Relaxed point defects in Ga4Sb2SnSe (I-4)

Each is one defect in a periodic cell, named by the atoms that it adds and removes. Nearby atoms may have rearranged, and its site needn't be the most stable one. Unless it was free, the lattice is the bulk crystal's, which may come from another functional.

One Se vacancy (Ga24Sb12Se5Sn6, charge +2), relaxed in r2SCAN+rVV10:
47
Lattice="3.0379 -9.1136 -5.9686 3.0379 9.1136 -5.9686 9.1136 -3.0379 5.9686" pbc="T T T"
Sb 6.022 -2.943 -8.953
Ga 4.521 -4.571 -7.465
Ga 7.622 -1.38 -7.463
Ga 4.531 1.512 -7.483
Sn 6.059 -5.989 -5.974
Sn 5.96 -0.01 -5.985
Sb 9.069 -2.972 -5.946
Ga 7.79 1.29 -4.793
Ga 4.317 4.786 -4.762
Ga 4.629 -7.635 -4.53
Ga 7.588 -4.561 -4.472
Ga 13.564 -4.465 -4.51
Ga 4.61 -1.597 -4.459
Ga 10.733 -1.546 -4.491
Se 6.101 -9.084 -3
Sb 3.054 -6.086 -3.03
Sb 9.171 -6.06 -2.977
Se 6.096 -3.068 -2.998
Se 12.144 -3.023 -2.986
Sb 2.97 -0.11 -2.971
Sb 9.114 -0.053 -2.998
Se 12.153 2.982 -2.993
Ga 10.734 -10.505 -1.481
Ga 7.641 -7.651 -1.5
Ga 4.596 -4.542 -1.523
Ga 10.676 -4.467 -1.454
Ga 7.561 -1.621 -1.484
Ga 10.619 1.57 -1.544
Ga 1.442 -1.68 -1.431
Ga 4.301 1.302 -1.222
Ga 7.848 4.798 -1.212
Sb 6.151 -6.049 -0.051
Sn 9.131 -9.129 -0.02
Sb 12.144 -6.076 -0.002
Sn 3.126 -3.073 -0.003
Sn 9.115 -3.04 0.002
Sb 6.097 -0.057 0.033
Sb 12.065 -0.045 -0.039
Sn 9.137 2.977 0.009
Ga 10.579 -7.595 1.446
Ga 7.691 -4.59 1.498
Ga 4.495 -1.516 1.53
Ga 10.552 -1.53 1.519
Ga 7.638 1.496 1.486
Sb 6.171 -2.975 2.984
Se 9.157 0.035 2.97
Sb 9.117 -3.044 5.942

One Se vacancy (Ga24Sb12Se5Sn6, charge -2), loosely relaxed in r2SCAN+rVV10:
47
Lattice="3.0379 -9.1136 -5.9686 3.0379 9.1136 -5.9686 9.1136 -3.0379 5.9686" pbc="T T T"
Sb 6.125 -2.967 -8.987
Ga 4.619 -4.6 -7.49
Ga 7.654 -1.453 -7.369
Ga 4.598 1.49 -7.365
Sn 6.293 -6.203 -6.259
Sb 9.228 -3.14 -6.081
Sb 3.058 -3.069 -5.986
Sn 6.13 0.035 -5.827
Sb 3.17 3.1 -5.779
Sn 6.011 6.012 -5.839
Sb 8.939 2.94 -5.745
Ga 4.736 -7.57 -4.593
Ga 7.549 -4.57 -4.607
Ga 13.511 -4.485 -4.558
Ga 10.687 -1.572 -4.531
Ga 4.568 -1.543 -4.453
Ga 7.194 1.639 -3.984
Ga 4.923 4.366 -4.029
Se 6.1 -9.092 -2.978
Sb 3.12 -6.075 -2.994
Sb 9.052 -6.105 -2.994
Se 6.074 -3.1 -2.999
Se 12.138 -2.997 -2.908
Sb 3.055 -0.009 -2.859
Sb 9.094 -0.019 -2.946
Se 12.157 2.987 -2.938
Sb 9.123 6.072 -2.907
Ga 5.035 1.92 -2.208
Ga 7.16 4.183 -2.125
Ga 10.688 -10.478 -1.566
Ga 10.617 -4.537 -1.483
Ga 7.499 -7.618 -1.382
Ga 4.586 -4.497 -1.379
Ga 1.451 -1.613 -1.409
Ga 7.556 -1.597 -1.449
Ga 10.64 1.546 -1.37
Sb 5.961 0.091 -0.186
Sn 8.96 3.181 -0.186
Sb 12.128 -12.094 -0.001
Sn 9.121 -9.096 0.001
Sn 9.094 -3.089 0.032
Ga 7.582 1.535 1.338
Ga 4.561 -1.492 1.429
Ga 10.608 -7.597 1.497
Ga 7.598 -4.608 1.513
Ga 10.629 -1.563 1.469
Se 9.149 0.062 2.872

One Se vacancy (Ga24Sb12Se5Sn6, charge -3, atomic moments summing to 0.6 μB), loosely relaxed in r2SCAN+rVV10:
47
Lattice="3.0379 -9.1136 -5.9686 3.0379 9.1136 -5.9686 9.1136 -3.0379 5.9686" pbc="T T T"
Sb 6.126 -2.934 -9.014
Ga 4.645 -4.592 -7.507
Ga 7.628 -1.424 -7.363
Ga 4.557 1.51 -7.387
Sn 6.306 -6.173 -6.256
Sb 9.207 -3.132 -6.112
Sb 3.064 -3.084 -6.005
Sn 6.116 0.083 -5.842
Sb 3.173 3.156 -5.833
Sn 5.974 6.002 -5.834
Sb 8.909 2.934 -5.715
Ga 4.749 -7.581 -4.621
Ga 7.554 -4.554 -4.598
Ga 13.521 -4.531 -4.552
Ga 10.647 -1.567 -4.547
Ga 4.58 -1.541 -4.487
Ga 4.951 4.324 -3.971
Ga 7.122 1.607 -3.899
Se 6.107 -9.092 -2.981
Sb 3.134 -6.08 -3.006
Sb 9.067 -6.102 -2.989
Se 6.069 -3.098 -2.995
Sb 9.089 -0.023 -2.955
Se 12.153 2.986 -2.95
Se 12.129 -2.995 -2.947
Sb 3.07 -0.001 -2.901
Sb 9.129 6.075 -2.905
Ga 5.028 1.874 -2.147
Ga 7.181 4.195 -2.081
Ga 10.691 -10.498 -1.544
Ga 10.638 -4.524 -1.49
Ga 7.479 -7.604 -1.367
Ga 4.575 -4.491 -1.356
Ga 1.488 -1.603 -1.426
Ga 7.563 -1.595 -1.428
Ga 10.614 1.549 -1.368
Sn 8.937 3.177 -0.178
Sb 5.977 0.08 -0.146
Sb 12.131 -12.115 -0.004
Sn 9.11 -9.098 -0.004
Sn 9.101 -3.093 0.018
Ga 4.569 -1.524 1.423
Ga 10.663 -1.543 1.419
Ga 7.623 1.506 1.36
Ga 10.602 -7.594 1.493
Ga 7.601 -4.605 1.503
Se 9.181 0.045 2.896

One Sb vacancy (Ga24Sb11Se6Sn6, charge +3), relaxed in r2SCAN+rVV10:
47
Lattice="3.0379 -9.1136 -5.9686 3.0379 9.1136 -5.9686 9.1136 -3.0379 5.9686" pbc="T T T"
Sb 6.124 -3.027 -8.867
Se 9.191 -0.021 -8.879
Sb 6.048 3.031 -8.827
Ga 4.459 -4.607 -7.446
Ga 7.634 -1.416 -7.353
Ga 4.51 1.427 -7.345
Sn 6.035 -6.131 -6.099
Sb 9.142 2.993 -5.982
Sb 9.036 -3.112 -5.946
Sn 6.071 0.002 -5.903
Sn 6.069 6.106 -5.853
Sn 12.177 -0.11 -5.826
Ga 7.439 -4.625 -4.459
Ga 4.611 -1.602 -4.498
Ga 10.612 -1.646 -4.464
Ga 7.56 1.547 -4.482
Ga 4.581 4.529 -4.452
Ga 13.398 -4.764 -4.251
Ga 4.848 -7.413 -4.205
Sb 3.035 0.071 -3.08
Sb 9.111 -6.079 -2.981
Se 6.044 -3.058 -2.975
Sb 9.125 -0.004 -2.993
Se 6.089 3.064 -3.009
Se 12.135 -3.051 -2.932
Ga 10.406 -10.365 -1.775
Ga 1.75 -1.777 -1.743
Ga 10.615 -4.502 -1.452
Ga 7.56 -1.572 -1.502
Ga 4.618 1.577 -1.543
Ga 10.702 1.57 -1.528
Ga 7.521 4.585 -1.533
Ga 7.683 -7.698 -1.421
Ga 4.598 -4.469 -1.411
Sn 9.157 3.126 -0.195
Sb 6.133 0.076 -0.062
Sb 12.116 -6.085 -0.006
Sn 9.084 -3.019 -0.036
Sb 12.139 0.036 0.004
Ga 7.688 -4.613 1.405
Ga 10.521 -1.459 1.405
Ga 4.539 -1.366 1.411
Ga 7.679 1.64 1.404
Ga 10.65 -7.63 1.483
Sb 6.051 -3.074 2.841
Se 9.156 -6.107 2.914
Se 9.086 0.06 2.899

One Sb vacancy (Ga24Sb11Se6Sn6, charge -3), loosely relaxed in r2SCAN+rVV10:
47
Lattice="3.0379 -9.1136 -5.9686 3.0379 9.1136 -5.9686 9.1136 -3.0379 5.9686" pbc="T T T"
Sb 6.033 -2.86 -9.131
Ga 4.591 -4.497 -7.561
Ga 7.609 -1.481 -7.475
Ga 4.505 1.438 -7.505
Sn 6.001 -6.025 -5.971
Sb 9.11 -3.069 -5.982
Sn 6.007 -0.037 -5.983
Ga 4.564 -7.944 -4.781
Ga 13.766 -4.123 -4.792
Ga 7.515 1.534 -4.564
Ga 4.575 4.648 -4.615
Ga 7.519 -4.557 -4.482
Ga 10.694 -1.534 -4.503
Ga 4.502 -1.497 -4.411
Sb 3.077 -6.24 -3.16
Se 12.158 2.899 -3.098
Se 6.065 3.074 -3.084
Se 6.172 -9.173 -2.973
Sb 9.164 -6.087 -2.98
Se 6.048 -3.02 -2.964
Sb 9.061 -0.014 -3.013
Se 12.045 -3.046 -2.948
Sb 9.177 5.948 -2.903
Sb 2.981 0.107 -2.833
Ga 4.399 -4.474 -1.552
Ga 10.642 1.606 -1.584
Ga 7.738 -7.829 -1.478
Ga 4.595 1.704 -1.477
Ga 7.557 4.407 -1.491
Ga 10.597 -4.465 -1.391
Ga 7.56 -1.55 -1.409
Ga 10.948 -11.631 -0.868
Ga 1.188 -0.468 -0.74
Sn 9.378 -9.463 -0.126
Sb 6.08 -6.124 -0.121
Sn 2.829 -2.749 -0.133
Sb 12.138 0.013 -0.081
Sb 12.13 -6.096 0.009
Sb 6.088 0.08 0.043
Sn 9.229 3.109 0.002
Sn 9.07 -3.023 0.113
Ga 10.527 -7.705 1.395
Ga 7.638 -4.722 1.488
Ga 4.574 -1.586 1.491
Ga 10.582 -1.404 1.524
Ga 7.809 1.536 1.472
Se 9.187 0.086 2.99

One Sb vacancy (Ga24Sb11Se6Sn6, charge +1), relaxed in r2SCAN+rVV10:
47
Lattice="3.0379 -9.1136 -5.9686 3.0379 9.1136 -5.9686 9.1136 -3.0379 5.9686" pbc="T T T"
Sb 6.099 -3.033 -8.9
Se 9.15 -0.035 -8.894
Sb 6.019 3.05 -8.873
Ga 4.459 -4.645 -7.476
Ga 7.597 -1.446 -7.352
Ga 4.518 1.444 -7.366
Sn 6.072 -6.133 -6.107
Sb 9.051 -3.117 -5.95
Sn 12.396 -0.332 -6.032
Sn 6.027 -0.019 -5.896
Ga 4.611 4.638 -4.569
Ga 4.575 -1.605 -4.458
Ga 10.689 -1.605 -4.528
Ga 7.558 1.546 -4.535
Ga 7.469 -4.638 -4.442
Ga 4.811 -7.424 -4.251
Ga 13.395 -4.741 -4.291
Se 6.093 3.103 -3.084
Sb 9.141 -6.108 -2.96
Se 6.069 -3.052 -2.972
Sb 3.015 0.03 -3.005
Sb 9.152 0.008 -3.048
Se 12.128 -3.058 -2.928
Ga 4.646 1.592 -1.604
Ga 10.716 1.614 -1.591
Ga 7.531 4.571 -1.567
Ga 7.627 -1.558 -1.492
Ga 7.729 -7.79 -1.427
Ga 10.619 -4.514 -1.409
Ga 4.477 -4.367 -1.425
Ga 1.032 -0.948 -1.36
Sn 9.121 3.07 -0.18
Sb 6.077 -6.103 -0.083
Sn 2.805 -2.711 -0.08
Sb 6.137 0.075 -0.066
Sb 12.123 -6.127 0.011
Sn 9.1 -3.023 0.03
Sb 12.143 0.064 -0.035
Ga 10.531 -7.652 1.444
Ga 7.626 -4.636 1.43
Ga 4.524 -1.422 1.404
Ga 10.606 -1.45 1.436
Ga 7.716 1.549 1.467
Se 9.14 -6.037 2.932
Sb 6.098 -3.033 2.919
Se 9.12 -0.052 2.967
Ga 8.082 -2.016 4.557

One Sb vacancy (Ga24Sb11Se6Sn6, charge -1), relaxed in r2SCAN+rVV10:
47
Lattice="3.0379 -9.1136 -5.9686 3.0379 9.1136 -5.9686 9.1136 -3.0379 5.9686" pbc="T T T"
Sb 6.018 2.997 -9.018
Sb 6.108 -3.029 -8.897
Se 9.07 -0.081 -8.933
Ga 4.512 -4.668 -7.449
Ga 4.514 1.506 -7.403
Ga 7.645 -1.517 -7.341
Sn 12.328 -0.346 -6.047
Sb 3.069 3.134 -5.961
Sn 5.765 -6.386 -5.919
Sb 9.016 -3.2 -5.863
Sn 6.042 -0.009 -5.949
Ga 3.994 -8.164 -4.623
Ga 14.227 -4.067 -4.557
Ga 7.345 -4.788 -4.455
Ga 10.695 -1.653 -4.455
Ga 4.551 -1.578 -4.498
Ga 7.544 1.526 -4.499
Ga 4.668 4.653 -4.484
Se 6.045 -3.048 -2.986
Sb 3.02 0.035 -2.985
Sb 9.166 0.034 -2.989
Se 6.133 3.089 -2.982
Sb 9.126 -6.118 -2.948
Se 12.201 -3.037 -2.923
Ga 7.657 -7.842 -1.479
Ga 10.644 -4.467 -1.454
Ga 4.441 -4.442 -1.52
Ga 7.594 -1.529 -1.469
Ga 4.556 1.634 -1.494
Ga 10.706 1.683 -1.512
Ga 1.027 -0.96 -1.353
Ga 7.627 4.553 -1.446
Sb 6.05 -6.118 -0.092
Sn 2.86 -2.757 -0.098
Sb 12.096 -6.129 -0.019
Sn 9.101 -3.009 0.02
Sb 6.188 0.173 -0.018
Sn 9.443 3.363 0.031
Ga 10.486 -7.652 1.419
Ga 7.601 -4.623 1.41
Ga 4.533 -1.386 1.419
Ga 10.615 -1.436 1.443
Ga 7.859 1.716 1.449
Se 9.111 -6.043 2.895
Sb 6.083 -3.025 2.931
Se 9.137 -0.021 2.951
Ga 8.09 -2.005 4.539

One Sb vacancy (Ga24Sb11Se6Sn6, charge -2, atomic moments summing to 0.6 μB), loosely relaxed in r2SCAN+rVV10:
47
Lattice="3.0379 -9.1136 -5.9686 3.0379 9.1136 -5.9686 9.1136 -3.0379 5.9686" pbc="T T T"
Sb 6.064 -2.987 -8.993
Se 9.103 -0.087 -8.932
Ga 4.544 -4.618 -7.471
Ga 4.533 1.492 -7.454
Ga 7.621 -1.535 -7.391
Sn 12.321 -0.318 -6.04
Sn 6.044 -0.019 -5.969
Sb 3.071 3.104 -5.993
Sn 5.814 -6.288 -5.91
Sb 9.035 -3.174 -5.893
Ga 4.111 -8.251 -4.769
Ga 14.121 -3.98 -4.657
Ga 7.384 -4.718 -4.459
Ga 10.674 -1.62 -4.464
Ga 4.536 -1.541 -4.48
Ga 7.541 1.523 -4.517
Ga 4.65 4.638 -4.512
Sb 3.039 -6.182 -3.13
Sb 9.129 -6.11 -2.956
Se 6.044 -3.031 -2.98
Sb 9.144 0.039 -2.979
Se 6.118 3.082 -3.012
Se 12.154 -3.037 -2.944
Sb 3.016 0.062 -2.94
Ga 4.43 -4.488 -1.552
Ga 7.666 -7.831 -1.484
Ga 7.582 -1.528 -1.451
Ga 4.559 1.679 -1.478
Ga 10.693 1.681 -1.507
Ga 10.628 -4.464 -1.442
Ga 7.619 4.495 -1.441
Ga 1.089 -0.847 -1.177
Sb 6.067 -6.118 -0.084
Sn 2.885 -2.793 -0.106
Sb 12.1 -6.112 -0.008
Sn 9.087 -3.014 0.045
Sb 6.148 0.144 0.003
Sn 9.391 3.294 0.069
Ga 10.496 -7.652 1.437
Ga 7.611 -4.635 1.457
Ga 4.54 -1.441 1.452
Ga 10.61 -1.436 1.457
Ga 7.836 1.646 1.472
Se 9.131 -6.045 2.937
Sb 6.091 -3.05 2.983
Se 9.136 -0.029 2.989
Ga 8.063 -2.054 4.639

One Sn vacancy (Ga24Sb12Se6Sn5, charge -4), loosely relaxed in r2SCAN+rVV10:
47
Lattice="3.0379 -9.1136 -5.9686 3.0379 9.1136 -5.9686 9.1136 -3.0379 5.9686" pbc="T T T"
Sb 6.039 -2.875 -8.772
Sb 6.089 2.927 -8.751
Ga 4.49 -4.566 -7.387
Ga 7.161 -0.989 -6.951
Ga 4.9 1.141 -6.866
Sb 8.967 -2.953 -6.001
Sb 3.064 3.091 -5.981
Sn 6.039 -6.084 -5.948
Sn 12.184 -0.044 -5.91
Sb 9.045 2.856 -5.906
Sb 3.133 -2.948 -5.84
Ga 5.067 -0.984 -5.075
Ga 7.048 1.003 -5.053
Ga 7.554 -4.561 -4.469
Ga 13.581 -4.571 -4.485
Ga 10.684 -1.66 -4.476
Ga 4.631 -7.619 -4.412
Ga 4.505 4.681 -4.398
Sb 3.161 0.019 -3.184
Sb 9.014 -0.017 -3.178
Se 6.135 -9.112 -2.967
Sb 9.145 -6.114 -2.984
Se 6.112 -3.094 -2.989
Se 12.18 -3.089 -2.963
Se 5.988 3.103 -3.027
Sb 9.098 6.062 -3.002
Ga 1.651 -1.55 -1.555
Ga 7.607 -1.632 -1.554
Ga 10.577 1.526 -1.566
Ga 7.618 -7.68 -1.458
Ga 10.698 -4.555 -1.464
Ga 4.531 1.63 -1.537
Ga 7.417 4.545 -1.485
Ga 10.662 -10.624 -1.442
Ga 4.704 -4.544 -1.433
Sb 6.097 0.005 -0.1
Sn 9.08 3.072 -0.091
Sn 3.085 -3.067 0.002
Sn 9.131 -3.051 -0.017
Sb 0.07 -0.052 0
Ga 7.61 -4.636 1.411
Ga 4.517 -1.439 1.449
Ga 10.589 -1.449 1.449
Ga 7.656 1.5 1.419
Ga 10.687 -7.635 1.54
Se 9.156 -6.086 2.971
Se 9.085 0.004 2.984

One Sn vacancy (Ga24Sb12Se6Sn5, charge +2), relaxed in r2SCAN+rVV10:
47
Lattice="3.0379 -9.1136 -5.9686 3.0379 9.1136 -5.9686 9.1136 -3.0379 5.9686" pbc="T T T"
Sb 6.058 -3.007 -9.013
Sb 6.104 2.987 -8.958
Se 9.029 0.025 -8.944
Ga 4.585 -4.635 -7.543
Ga 7.173 -1.111 -7.416
Ga 5.057 1.026 -7.361
Sn 6.085 -6.053 -6.02
Sb 8.927 -2.815 -6
Sb 3.268 2.783 -6.009
Sn 6.051 6.083 -5.973
Ga 7.53 -4.495 -4.559
Ga 4.645 -7.587 -4.543
Ga 13.581 -4.526 -4.539
Ga 10.717 -1.523 -4.53
Ga 4.617 4.499 -4.528
Ga 4.285 -1.765 -4.262
Ga 7.848 1.772 -4.199
Sb 9.107 -6.046 -3.06
Se 12.223 -3.051 -2.978
Se 6.058 -3.013 -3.008
Se 12.155 3.016 -2.992
Se 6.087 3.067 -2.955
Sb 9.151 -0.097 -2.884
Sb 3.027 0.075 -2.906
Ga 7.58 -7.666 -1.563
Ga 10.646 -4.467 -1.555
Ga 10.688 -10.532 -1.526
Ga 4.511 -4.467 -1.521
Ga 1.446 -1.589 -1.441
Ga 7.516 -1.615 -1.395
Ga 10.784 1.49 -1.419
Ga 4.651 1.603 -1.42
Ga 7.533 4.621 -1.431
Sn 9.127 -9.092 -0.058
Sb 6.052 -6.082 -0.121
Sb 12.133 -6.125 -0.125
Sb 12.133 -12.109 -0.015
Sn 9.098 -3.108 0
Sn 9.118 3.024 -0.039
Sb 6.048 -0.02 0.054
Ga 10.588 -1.533 1.424
Ga 10.568 -7.605 1.498
Ga 7.606 -4.623 1.5
Ga 4.435 -1.503 1.504
Ga 7.662 1.493 1.452
Se 9.152 0.002 2.914
Sb 6.066 -3.007 2.98

One Sn vacancy (Ga24Sb12Se6Sn5, charge -2), relaxed in r2SCAN+rVV10:
47
Lattice="3.0379 -9.1136 -5.9686 3.0379 9.1136 -5.9686 9.1136 -3.0379 5.9686" pbc="T T T"
Sb 5.899 -2.963 -8.849
Sb 6.204 2.999 -8.819
Ga 4.41 -4.661 -7.459
Ga 6.459 -1.21 -6.792
Ga 5.582 1.246 -6.811
Sb 8.807 -2.801 -6.067
Sn 6.045 -6.079 -6.034
Sn 12.148 -0.046 -5.962
Sb 3.263 2.91 -6.038
Sb 9.146 2.967 -5.942
Sn 6.116 6.079 -5.923
Ga 4.922 -1.563 -4.758
Ga 7.199 1.49 -4.749
Ga 7.553 -4.551 -4.557
Ga 4.709 -7.616 -4.45
Ga 13.533 -4.507 -4.519
Ga 10.61 -1.623 -4.546
Ga 4.527 4.643 -4.425
Sb 3.218 -0.057 -3.152
Sb 8.995 0.03 -3.156
Sb 9.137 -6.099 -3.051
Se 6.144 -3.096 -2.964
Se 12.102 -3.055 -3.029
Se 6.034 3.135 -2.991
Se 6.106 -9.085 -2.949
Ga 10.673 -4.534 -1.551
Ga 10.654 1.477 -1.553
Ga 10.697 -10.595 -1.46
Ga 7.619 -7.659 -1.526
Ga 1.633 -1.558 -1.515
Ga 7.622 -1.576 -1.523
Ga 4.573 1.604 -1.54
Ga 7.449 4.648 -1.458
Ga 4.686 -4.483 -1.409
Sb 6.08 0 -0.069
Sn 9.095 3.058 -0.078
Sn 9.151 -3.059 -0.047
Sb 0.074 -0.014 0.006
Sb 12.097 -6.122 0.05
Ga 10.696 -1.539 1.381
Ga 7.67 1.477 1.407
Ga 7.648 -4.568 1.461
Ga 4.478 -1.393 1.492
Ga 10.57 -7.672 1.57
Se 9.119 -0.071 2.904
Se 9.14 -6.068 2.995
Sb 6.063 -2.994 2.975

One Sn vacancy (Ga24Sb12Se6Sn5, charge -3, atomic moments summing to 0.6 μB), loosely relaxed in r2SCAN+rVV10:
47
Lattice="3.0379 -9.1136 -5.9686 3.0379 9.1136 -5.9686 9.1136 -3.0379 5.9686" pbc="T T T"
Se 9.128 0.008 -8.917
Sb 6.035 -2.916 -8.794
Sb 6.1 2.957 -8.781
Ga 4.479 -4.574 -7.395
Ga 7.011 -0.975 -6.953
Ga 5.029 1.075 -6.955
Sn 6.047 -6.077 -5.963
Sb 8.962 -2.919 -6
Sb 3.111 3.022 -5.969
Sn 12.173 -0.024 -5.936
Sb 9.043 2.878 -5.908
Sb 3.114 -2.965 -5.836
Ga 5.047 -1.092 -4.96
Ga 7.085 1.06 -4.952
Ga 13.602 -4.57 -4.492
Ga 7.547 -4.541 -4.487
Ga 10.703 -1.639 -4.483
Ga 4.64 -7.606 -4.425
Ga 4.547 4.648 -4.411
Sb 3.15 0.007 -3.155
Sb 9.034 -0.02 -3.153
Sb 9.137 -6.094 -2.989
Se 6.113 -3.064 -2.996
Se 12.201 -3.095 -2.96
Se 6.021 3.074 -3.03
Ga 10.616 1.5 -1.569
Ga 10.657 -10.613 -1.456
Ga 7.59 -7.662 -1.483
Ga 10.701 -4.55 -1.472
Ga 1.623 -1.553 -1.545
Ga 7.607 -1.618 -1.544
Ga 4.542 1.625 -1.538
Ga 7.449 4.561 -1.505
Ga 4.694 -4.525 -1.439
Sb 6.083 0.003 -0.085
Sn 9.097 3.056 -0.069
Sn 3.077 -3.055 0
Sn 9.13 -3.055 -0.019
Sb 0.064 -0.029 -0.003
Ga 7.609 -4.631 1.412
Ga 7.644 1.498 1.424
Ga 10.653 -7.628 1.531
Ga 10.587 -1.471 1.455
Ga 4.479 -1.421 1.456
Sb 6.055 -3.027 2.949
Se 9.138 -6.085 2.973
Se 9.088 0.007 2.978

One Ga vacancy (Ga23Sb12Se6Sn6, charge -3), relaxed in r2SCAN+rVV10:
47
Lattice="3.0379 -9.1136 -5.9686 3.0379 9.1136 -5.9686 9.1136 -3.0379 5.9686" pbc="T T T"
Se 9.161 -0.06 -8.96
Sb 6.088 -3.073 -8.91
Ga 4.661 1.539 -7.578
Ga 7.704 -1.47 -7.458
Ga 4.638 -4.685 -7.28
Sb 9.087 -3.117 -5.952
Sn 6.098 0.006 -6.037
Sb 3.087 3.001 -6.011
Sb 3.243 -8.914 -5.775
Sn 5.576 -6.455 -5.544
Ga 7.356 -4.681 -4.627
Ga 13.728 -4.495 -4.56
Ga 10.693 -1.558 -4.536
Ga 4.567 -1.446 -4.507
Ga 7.54 1.559 -4.539
Ga 4.629 4.543 -4.5
Sb 3.173 -6.096 -3.268
Sb 9.083 -6.091 -3.037
Se 6.048 -2.988 -3.021
Se 12.183 -3.041 -3.016
Sb 9.109 0.002 -3.011
Se 6.111 3.048 -2.992
Se 12.114 3.077 -2.981
Sb 3.032 0.04 -2.904
Ga 4.496 -4.508 -1.575
Ga 7.567 -7.736 -1.512
Ga 10.625 -4.487 -1.527
Ga 7.523 -1.546 -1.478
Ga 10.657 1.561 -1.469
Ga 7.609 4.483 -1.472
Ga 10.735 -10.64 -1.398
Ga 1.423 -1.502 -1.373
Ga 4.418 1.786 -1.292
Sb 6.071 -6.07 -0.084
Sn 9.153 -9.104 -0.015
Sb 12.134 -6.028 -0.024
Sn 3.045 -3.029 -0.021
Sn 9.101 -3.015 -0.031
Sb 6.03 0.035 -0.006
Sn 9.152 3.036 0.026
Ga 7.629 -4.577 1.441
Ga 10.572 -7.529 1.501
Ga 4.513 -1.52 1.517
Ga 10.596 -1.518 1.482
Ga 7.672 1.468 1.485
Sb 6.115 -3.038 3.01
Se 9.143 -0.013 2.997

One Ga vacancy (Ga23Sb12Se6Sn6, charge -2, atomic moments summing to 0.6 μB), loosely relaxed in r2SCAN+rVV10:
47
Lattice="3.0379 -9.1136 -5.9686 3.0379 9.1136 -5.9686 9.1136 -3.0379 5.9686" pbc="T T T"
Se 9.14 -0.041 -8.951
Sb 6.091 -3.061 -8.904
Ga 4.706 1.54 -7.611
Ga 7.726 -1.475 -7.455
Ga 4.559 -4.644 -7.314
Sn 6.12 0.01 -6.053
Sb 3.119 3.007 -6.04
Sb 3.297 -8.88 -5.87
Sb 9.049 -3.161 -5.93
Sn 5.562 -6.379 -5.609
Ga 13.783 -4.461 -4.569
Ga 7.35 -4.7 -4.523
Ga 10.678 -1.581 -4.529
Ga 4.597 -1.452 -4.527
Ga 7.514 1.579 -4.521
Ga 4.617 4.532 -4.477
Sb 3.257 -6.051 -3.261
Sb 9.076 -6.104 -2.98
Se 6.055 -2.966 -3
Se 12.213 -3.025 -3.037
Sb 3.004 0.004 -2.953
Sb 9.107 0.017 -3.024
Sb 9.126 6.051 -2.965
Se 6.023 3.008 -2.939
Ga 7.552 -7.761 -1.471
Ga 4.526 -4.469 -1.528
Ga 10.636 -4.452 -1.535
Ga 7.544 -1.519 -1.486
Ga 10.67 1.561 -1.479
Ga 7.573 4.456 -1.466
Ga 10.711 -10.641 -1.434
Ga 1.417 -1.544 -1.41
Ga 4.364 1.606 -1.269
Sb 6.07 -6.06 -0.063
Sn 9.161 -9.131 0.007
Sb 12.111 -6.012 -0.025
Sn 3.028 -3.02 0.007
Sn 9.098 -3.002 -0.04
Sb 6.045 0.024 0.028
Sn 9.179 3.059 0.013
Ga 7.644 -4.576 1.447
Ga 10.604 -1.488 1.446
Ga 10.601 -7.56 1.505
Ga 7.683 1.509 1.489
Ga 4.483 -1.506 1.553
Se 9.088 -6.07 2.96
Se 9.125 -0.014 2.968

One interstitial Se atom (Ga24Sb12Se7Sn6, charge -2), relaxed in r2SCAN+rVV10:
49
Lattice="3.0379 -9.1136 -5.9686 3.0379 9.1136 -5.9686 9.1136 -3.0379 5.9686" pbc="T T T"
Sb 5.954 -3.161 -8.913
Se 8.567 -0.103 -8.683
Ga 4.579 1.544 -7.399
Ga 4.647 -4.802 -7.284
Ga 7.268 -1.562 -7.307
Sb 9.027 -3.069 -6.024
Sb 3.055 3.124 -5.956
Sb 3.121 -3.11 -5.902
Sb 15.074 -3.039 -5.93
Sn 6.202 -6.343 -5.793
Sn 5.899 -0.016 -5.817
Ga 10.796 -1.616 -4.707
Ga 7.536 1.535 -4.554
Ga 13.54 -4.61 -4.481
Ga 4.667 4.631 -4.472
Ga 7.666 -4.676 -4.414
Ga 4.516 -7.746 -4.345
Ga 10.467 -7.528 -4.266
Ga 4.489 -1.546 -4.333
Se 8.239 -8.511 -3.736
Sb 9.273 -0.032 -3.224
Se 6.082 -3.127 -3.089
Sb 3.062 -6.019 -2.951
Se 12.263 -2.96 -2.989
Sb 2.884 0.016 -2.959
Se 6.047 3.029 -3.024
Se 12.153 3.013 -2.925
Sb 9.298 -5.692 -2.618
Ga 7.837 -1.813 -1.862
Ga 10.64 -10.566 -1.546
Ga 7.636 -7.64 -1.505
Ga 4.641 1.391 -1.482
Ga 10.546 1.548 -1.464
Ga 7.53 4.504 -1.516
Ga 4.572 -4.427 -1.448
Ga 1.439 -1.535 -1.379
Ga 10.981 -4.265 -1.26
Sb 6.559 -0.1 -0.509
Sb 6.083 -6.07 -0.059
Sn 9.198 -9.067 -0.039
Sn 9.17 -3.001 0.041
Sn 3.11 -2.887 0.056
Sn 8.948 2.983 0.052
Ga 5.068 -1.562 1.105
Ga 7.728 -4.665 1.459
Ga 10.518 -1.359 1.493
Ga 10.572 -7.576 1.553
Sb 6.17 -3.148 2.92
Se 9.125 0.063 3.039
